Relaxed structures: Fd-3m La2Hf2O7(110) on Cmce BaSiN2(010)

1 cell of La2Hf2O7(110) on 2 of BaSiN2(010), with [1-10] along [001]; the film is strained by +4.3% and −0.2% in the plane and −1.4% along its normal. The learned potential PET-MAD placed the film on the substrate, for up to three pairs of terminations. DFT then relaxed up to 6 Å on each side of the interface, with the rest of the substrate held and the rest of the film rigid, and the same atoms of each slab alone.

The interface (32 Ba, 20 Hf, 20 La, 64 N, 70 O and 32 Si atoms), relaxed in r2SCAN+rVV10:
238
Lattice="0 7.5741 0 -11.1989 0 0 0 0 56" pbc="T T F"
Ba -8.394 0.371 7.217
Ba -2.795 0.371 7.217
Ba -11.195 3.434 7.21
Ba -5.595 3.434 7.21
N -5.6 0.67 7.925
N 0 0.67 7.925
N -8.398 3.132 7.926
N -2.798 3.132 7.926
N -9.798 5.685 8.013
N -6.998 5.688 8.009
N -4.199 5.685 8.013
N -1.398 5.688 8.009
Si -8.396 4.818 8.491
Si -2.797 4.818 8.491
Si -11.197 6.558 8.491
Si -5.598 6.558 8.491
Si -11.196 1.087 9.651
Si -5.597 1.087 9.651
Si -8.396 2.716 9.653
Si -2.796 2.716 9.653
N -9.796 1.901 10.215
N -6.998 1.9 10.216
N -4.196 1.901 10.215
N -1.398 1.9 10.216
N -8.396 4.391 10.224
N -2.797 4.391 10.224
N -11.197 6.987 10.221
N -5.598 6.987 10.221
Ba -11.198 4.317 10.947
Ba -5.598 4.317 10.947
Ba -8.395 7.06 10.944
Ba -2.796 7.06 10.944
Ba -5.599 0.492 12.893
Ba 0 0.492 12.893
Ba -8.399 3.295 12.893
Ba -2.8 3.295 12.893
N -8.399 0.611 13.609
N -2.8 0.611 13.609
N -5.599 3.176 13.609
N 0 3.176 13.609
N -9.799 5.681 13.659
N -6.999 5.681 13.659
N -4.2 5.681 13.659
N -1.4 5.681 13.659
Si -5.599 4.85 14.204
Si 0 4.85 14.204
Si -8.399 6.511 14.204
Si -2.8 6.511 14.204
Si -8.399 1.063 15.324
Si -2.8 1.063 15.324
Si -5.599 2.724 15.324
Si 0 2.724 15.324
N -9.799 1.893 15.869
N -6.999 1.893 15.869
N -4.2 1.893 15.869
N -1.4 1.893 15.869
N -5.599 4.398 15.919
N 0 4.398 15.919
N -8.399 6.963 15.919
N -2.8 6.963 15.919
Ba -8.399 4.279 16.634
Ba -2.8 4.279 16.634
Ba -5.599 7.082 16.634
Ba 0 7.082 16.634
Ba -8.399 0.492 18.579
Ba -2.8 0.492 18.579
Ba -5.599 3.295 18.579
Ba 0 3.295 18.579
N -5.599 0.611 19.294
N 0 0.611 19.294
N -8.399 3.176 19.294
N -2.8 3.176 19.294
N -9.799 5.681 19.344
N -6.999 5.681 19.344
N -4.2 5.681 19.344
N -1.4 5.681 19.344
Si -8.399 4.85 19.889
Si -2.8 4.85 19.889
Si -5.599 6.511 19.889
Si 0 6.511 19.889
Si -5.599 1.063 21.01
Si 0 1.063 21.01
Si -8.399 2.724 21.01
Si -2.8 2.724 21.01
N -9.799 1.893 21.554
N -6.999 1.893 21.554
N -4.2 1.893 21.554
N -1.4 1.893 21.554
N -8.399 4.398 21.604
N -2.8 4.398 21.604
N -5.599 6.963 21.604
N 0 6.963 21.604
Ba -5.599 4.279 22.32
Ba 0 4.279 22.32
Ba -8.399 7.082 22.32
Ba -2.8 7.082 22.32
Ba -5.597 0.497 24.238
Ba -0.027 0.528 24.269
Ba -8.413 3.24 24.295
Ba -2.784 3.295 24.288
N -9.812 5.633 24.802
N -8.397 0.531 24.899
N -0.079 3.225 24.922
N -1.421 5.748 24.931
N -2.924 0.633 25.061
N -5.502 3.111 25.137
N -7.01 5.567 25.237
N -4.223 5.673 25.179
Si -0.02 4.913 25.486
Si -8.493 6.44 25.516
Si -2.788 6.529 25.619
Si -5.556 4.745 25.68
Si -8.514 1.01 26.625
Si -0.068 2.816 26.647
Si -2.832 1.034 26.805
Si -5.622 2.637 26.851
N -7.1 1.839 27.104
N -9.893 1.899 27.066
N -1.486 2.018 27.191
N -11.18 4.501 27.201
N -8.655 6.918 27.191
N -2.639 6.945 27.327
N -4.313 1.694 27.482
N -5.531 4.302 27.5
Ba -5.968 6.965 27.51
Ba -8.519 4.128 28.09
Ba -2.559 4.353 28.137
Ba -11.175 7.369 28.192
O -6.868 5.965 29.701
La -4.778 1.125 29.889
O -6.556 2.844 29.899
Hf -5.474 4.545 29.899
O -3.795 3.191 30.331
O -3.954 6.058 30.283
O -2.799 0.832 31.363
O -1.64 4.622 31.597
O -9.578 0.748 31.703
O -9.24 4.532 31.68
La -7.896 6.452 31.736
O -6.318 0.738 31.786
La -7.908 2.615 31.823
Hf -2.639 6.404 31.793
Hf -2.502 2.794 31.889
O -6.049 4.592 31.852
O -0.908 2.379 33.11
O -0.982 6.826 33.085
O -3.805 2.966 33.333
La -10.829 4.605 33.31
O -3.848 6.203 33.319
Hf -10.695 0.768 33.418
Hf -5.272 4.567 33.702
La -5.375 0.75 33.804
O -9.395 2.306 33.98
O -6.585 3.015 34.021
O -6.593 6.101 34.037
O -9.435 6.783 33.982
O -0.467 0.775 35.434
O -0.95 4.585 35.417
O -7.14 0.776 35.505
O -3.732 0.798 35.531
Hf -8.057 2.684 35.514
O -4.266 4.56 35.499
Hf -8.062 6.444 35.509
La -2.27 6.531 35.488
La -2.346 2.695 35.551
O -8.851 4.564 35.551
O -9.407 2.332 37.024
O -6.598 3.021 37.022
O -6.603 6.116 37.024
O -9.404 6.812 37.022
Hf -10.801 0.784 37.364
La -5.203 0.784 37.363
La -10.803 4.572 37.364
Hf -5.204 4.571 37.363
O -1.002 2.331 37.705
O -3.804 3.024 37.704
O -3.806 6.119 37.705
O -0.999 6.811 37.707
O -9.909 0.78 39.235
O -6.609 0.783 39.235
O -3.285 0.784 39.239
La -8.003 2.677 39.235
Hf -2.403 2.679 39.235
O -9.397 4.571 39.235
O -6.096 4.57 39.236
O -1.519 4.571 39.234
La -8.003 6.464 39.235
Hf -2.404 6.465 39.236
O -1.004 2.329 40.767
O -3.804 3.025 40.765
O -3.807 6.119 40.767
O -0.999 6.808 40.765
Hf -10.803 0.784 41.106
La -5.203 0.785 41.107
La -10.803 4.571 41.106
Hf -5.202 4.571 41.107
O -9.406 2.332 41.448
O -6.601 6.118 41.448
O -9.403 6.811 41.447
O -6.598 3.024 41.45
O -7.118 0.783 42.977
O -3.797 0.784 42.978
O -0.496 0.783 42.979
Hf -8.004 2.678 42.979
La -2.403 2.677 42.978
O -8.884 4.572 42.982
O -4.309 4.568 42.978
O -1.009 4.57 42.978
Hf -8.003 6.466 42.978
La -2.403 6.464 42.978
O -9.391 2.317 44.486
O -6.573 3.007 44.468
O -6.573 6.134 44.47
O -9.397 6.822 44.482
La -5.375 0.784 44.706
Hf -5.28 4.571 44.762
Hf -10.715 0.783 44.989
O -3.846 2.992 45.137
La -10.836 4.577 45.07
O -3.845 6.152 45.136
O -0.971 2.314 45.344
O -0.97 6.828 45.346
Hf -2.586 2.766 46.631
O -6.128 4.565 46.624
Hf -2.59 6.377 46.635
O -9.557 0.783 46.735
O -6.367 0.785 46.721
O -9.229 4.571 46.669
O -1.65 4.572 46.716
La -8.003 2.651 46.782
La -8.003 6.493 46.794
O -3.048 0.785 46.98
O -3.853 3.111 48.17
O -3.855 6.02 48.168
Hf -5.392 4.573 48.412
La -5.069 0.806 48.532
O -6.491 2.86 48.76
O -6.504 6.266 48.757

The strained slab of Fd-3m La2Hf2O7(110) alone (20 Hf, 20 La and 70 O atoms), relaxed in r2SCAN+rVV10:
110
Lattice="0 7.5741 0 -11.1989 0 0 0 0 33.6" pbc="T T F"
O -6.5 2.873 7.28
O -6.504 6.273 7.28
La -5.075 0.796 7.502
Hf -5.395 4.577 7.617
O -3.864 3.111 7.842
O -3.864 6.037 7.843
O -3.096 0.788 9.052
O -9.546 0.788 9.285
O -6.391 0.788 9.326
La -7.976 2.665 9.255
O -9.239 4.575 9.319
O -1.699 4.576 9.315
La -7.974 6.484 9.251
Hf -2.633 2.764 9.407
O -6.106 4.574 9.408
Hf -2.635 6.387 9.406
O -0.992 2.308 10.642
O -0.994 6.843 10.643
O -3.886 2.98 10.898
La -10.901 4.576 10.867
O -3.886 6.171 10.898
Hf -10.722 0.788 10.979
Hf -5.307 4.575 11.31
La -5.385 0.787 11.353
O -9.457 2.349 11.539
O -9.459 6.799 11.539
O -6.632 3.028 11.56
O -6.631 6.123 11.559
O -0.499 0.788 12.994
O -0.988 4.577 12.98
O -7.151 0.788 13.056
O -3.764 0.789 13.075
Hf -8.091 2.693 13.056
La -2.328 2.651 13.073
O -8.86 4.575 13.133
O -4.303 4.575 13.063
Hf -8.091 6.457 13.055
La -2.322 6.505 13.07
O -9.433 2.337 14.579
O -6.624 3.026 14.578
O -6.629 6.121 14.579
O -9.43 6.817 14.577
Hf -10.827 0.789 14.92
La -5.229 0.789 14.918
La -10.829 4.577 14.919
Hf -5.23 4.576 14.919
O -1.028 2.336 15.26
O -3.83 3.029 15.259
O -3.832 6.124 15.26
O -1.025 6.816 15.262
O -9.935 0.785 16.79
O -6.635 0.788 16.791
O -3.311 0.789 16.794
La -8.029 2.682 16.791
Hf -2.429 2.683 16.79
O -9.423 4.576 16.791
O -6.122 4.575 16.791
O -1.545 4.575 16.789
La -8.029 6.469 16.79
Hf -2.43 6.47 16.791
O -1.03 2.334 18.322
O -3.83 3.03 18.32
O -3.833 6.124 18.322
O -1.024 6.813 18.321
Hf -10.829 0.789 18.662
La -5.229 0.79 18.662
La -10.829 4.576 18.661
Hf -5.228 4.576 18.663
O -9.432 2.337 19.003
O -6.624 3.029 19.006
O -6.628 6.123 19.003
O -9.429 6.816 19.002
O -7.144 0.788 20.532
O -3.823 0.789 20.534
O -0.522 0.788 20.534
Hf -8.03 2.682 20.534
La -2.429 2.682 20.533
O -8.911 4.576 20.537
O -4.335 4.572 20.534
O -1.035 4.575 20.534
Hf -8.029 6.471 20.533
La -2.429 6.469 20.534
O -9.417 2.322 22.041
O -6.599 3.012 22.023
O -6.599 6.139 22.026
O -9.423 6.827 22.037
La -5.401 0.789 22.261
Hf -5.306 4.576 22.318
Hf -10.741 0.788 22.544
La -10.862 4.582 22.626
O -3.872 2.997 22.692
O -3.871 6.157 22.691
O -0.997 2.319 22.899
O -0.996 6.832 22.902
Hf -2.612 2.77 24.187
O -9.255 4.576 24.224
O -6.154 4.57 24.18
Hf -2.615 6.382 24.19
O -9.583 0.788 24.29
O -6.394 0.79 24.276
La -8.029 2.656 24.337
O -1.676 4.577 24.271
La -8.029 6.498 24.349
O -3.074 0.79 24.535
O -3.879 3.116 25.725
O -3.881 6.025 25.723
Hf -5.418 4.578 25.967
La -5.095 0.811 26.087
O -6.516 2.865 26.315
O -6.53 6.271 26.313
